Relaxed structures: SrB2PtO6

Biaxial strain was applied to SrB2PtO6 in the (11-20) plane. Positive strain is tensile. Indices refer to the conventional cell of the ordered crystal (R-3). The atoms and the rest of the lattice relaxed, so that the only stress is the imposed one.

SrB2PtO6 (R-3), +1% biaxial strain in the (11-20) plane, relaxed in r2SCAN:
{"group": "P-1", "cell": {"a": 4.821, "b": 4.883, "c": 6.327, "alpha": 90.61, "beta": 112.02, "gamma": 119.46}, "sites": [["B", "2i", 0.456, 0.2263, 0.6889], ["O", "2i", 0.2021, 0.2695, 0.7042], ["O", "2i", 0.2337, 0.5074, 0.293], ["O", "2i", 0.4304, 0.934, 0.7062], ["Pt", "1g", 0, 0.5, 0.5], ["Sr", "1a", 0, 0, 0]]}

SrB2PtO6 (R-3), +1% biaxial strain in the (11-20) plane, relaxed in PBEsol:
{"group": "P-1", "cell": {"a": 4.814, "b": 4.876, "c": 6.29, "alpha": 90.61, "beta": 112.13, "gamma": 119.46}, "sites": [["B", "2i", 0.4553, 0.2258, 0.6878], ["O", "2i", 0.1997, 0.2676, 0.704], ["O", "2i", 0.2332, 0.5053, 0.2931], ["O", "2i", 0.4321, 0.9333, 0.706], ["Pt", "1g", 0, 0.5, 0.5], ["Sr", "1a", 0, 0, 0]]}

SrB2PtO6 (R-3), +2% biaxial strain in the (11-20) plane, relaxed in r2SCAN:
{"group": "P-1", "cell": {"a": 4.784, "b": 4.907, "c": 6.36, "alpha": 91.17, "beta": 111.37, "gamma": 118.96}, "sites": [["B", "2i", 0.4521, 0.2228, 0.6877], ["O", "2i", 0.195, 0.2657, 0.7015], ["O", "2i", 0.238, 0.512, 0.2932], ["O", "2i", 0.4273, 0.9321, 0.7056], ["Pt", "1g", 0, 0.5, 0.5], ["Sr", "1a", 0, 0, 0]]}

SrB2PtO6 (R-3), +2% biaxial strain in the (11-20) plane, relaxed in PBEsol:
{"group": "P-1", "cell": {"a": 4.775, "b": 4.9, "c": 6.324, "alpha": 91.18, "beta": 111.48, "gamma": 118.95}, "sites": [["B", "2i", 0.4514, 0.2223, 0.6867], ["O", "2i", 0.1925, 0.2639, 0.7013], ["O", "2i", 0.2376, 0.5099, 0.2932], ["O", "2i", 0.429, 0.9313, 0.7053], ["Pt", "1g", 0, 0.5, 0.5], ["Sr", "1a", 0, 0, 0]]}

SrB2PtO6 (R-3), +3% biaxial strain in the (11-20) plane, relaxed in r2SCAN:
{"group": "P-1", "cell": {"a": 4.749, "b": 4.933, "c": 6.396, "alpha": 91.69, "beta": 110.75, "gamma": 118.5}, "sites": [["B", "2i", 0.4482, 0.2195, 0.6865], ["O", "2i", 0.1881, 0.2623, 0.699], ["O", "2i", 0.2424, 0.5164, 0.2936], ["O", "2i", 0.4242, 0.9304, 0.705], ["Pt", "1g", 0, 0.5, 0.5], ["Sr", "1a", 0, 0, 0]]}

SrB2PtO6 (R-3), +3% biaxial strain in the (11-20) plane, relaxed in PBEsol:
{"group": "P-1", "cell": {"a": 4.739, "b": 4.926, "c": 6.359, "alpha": 91.71, "beta": 110.86, "gamma": 118.48}, "sites": [["B", "2i", 0.4476, 0.2189, 0.6855], ["O", "2i", 0.1856, 0.2605, 0.6988], ["O", "2i", 0.2419, 0.5144, 0.2935], ["O", "2i", 0.4259, 0.9295, 0.7048], ["Pt", "1g", 0, 0.5, 0.5], ["Sr", "1a", 0, 0, 0]]}

SrB2PtO6 (R-3), +3% biaxial strain in the (11-20) plane, other dimensions held, relaxed in r2SCAN:
{"group": "P-1", "cell": {"a": 4.86, "b": 4.97, "c": 6.456, "alpha": 67.71, "beta": 67.89, "gamma": 60.73}, "sites": [["B", "2i", 0.2321, 0.2237, 0.3149], ["O", "2i", 0.0589, 0.5148, 0.7035], ["O", "2i", 0.2773, 0.934, 0.2974], ["O", "2i", 0.4984, 0.2697, 0.2993], ["Pt", "1h", 0.5, 0.5, 0.5], ["Sr", "1a", 0, 0, 0]]}

SrB2PtO6 (R-3), +3% biaxial strain in the (11-20) plane, other dimensions held, relaxed in PBEsol:
{"group": "P-1", "cell": {"a": 4.854, "b": 4.963, "c": 6.419, "alpha": 67.61, "beta": 67.79, "gamma": 60.73}, "sites": [["B", "2i", 0.2318, 0.2232, 0.316], ["O", "2i", 0.0594, 0.5128, 0.7034], ["O", "2i", 0.2756, 0.9333, 0.2977], ["O", "2i", 0.4994, 0.732, 0.7004], ["Pt", "1h", 0.5, 0.5, 0.5], ["Sr", "1a", 0, 0, 0]]}
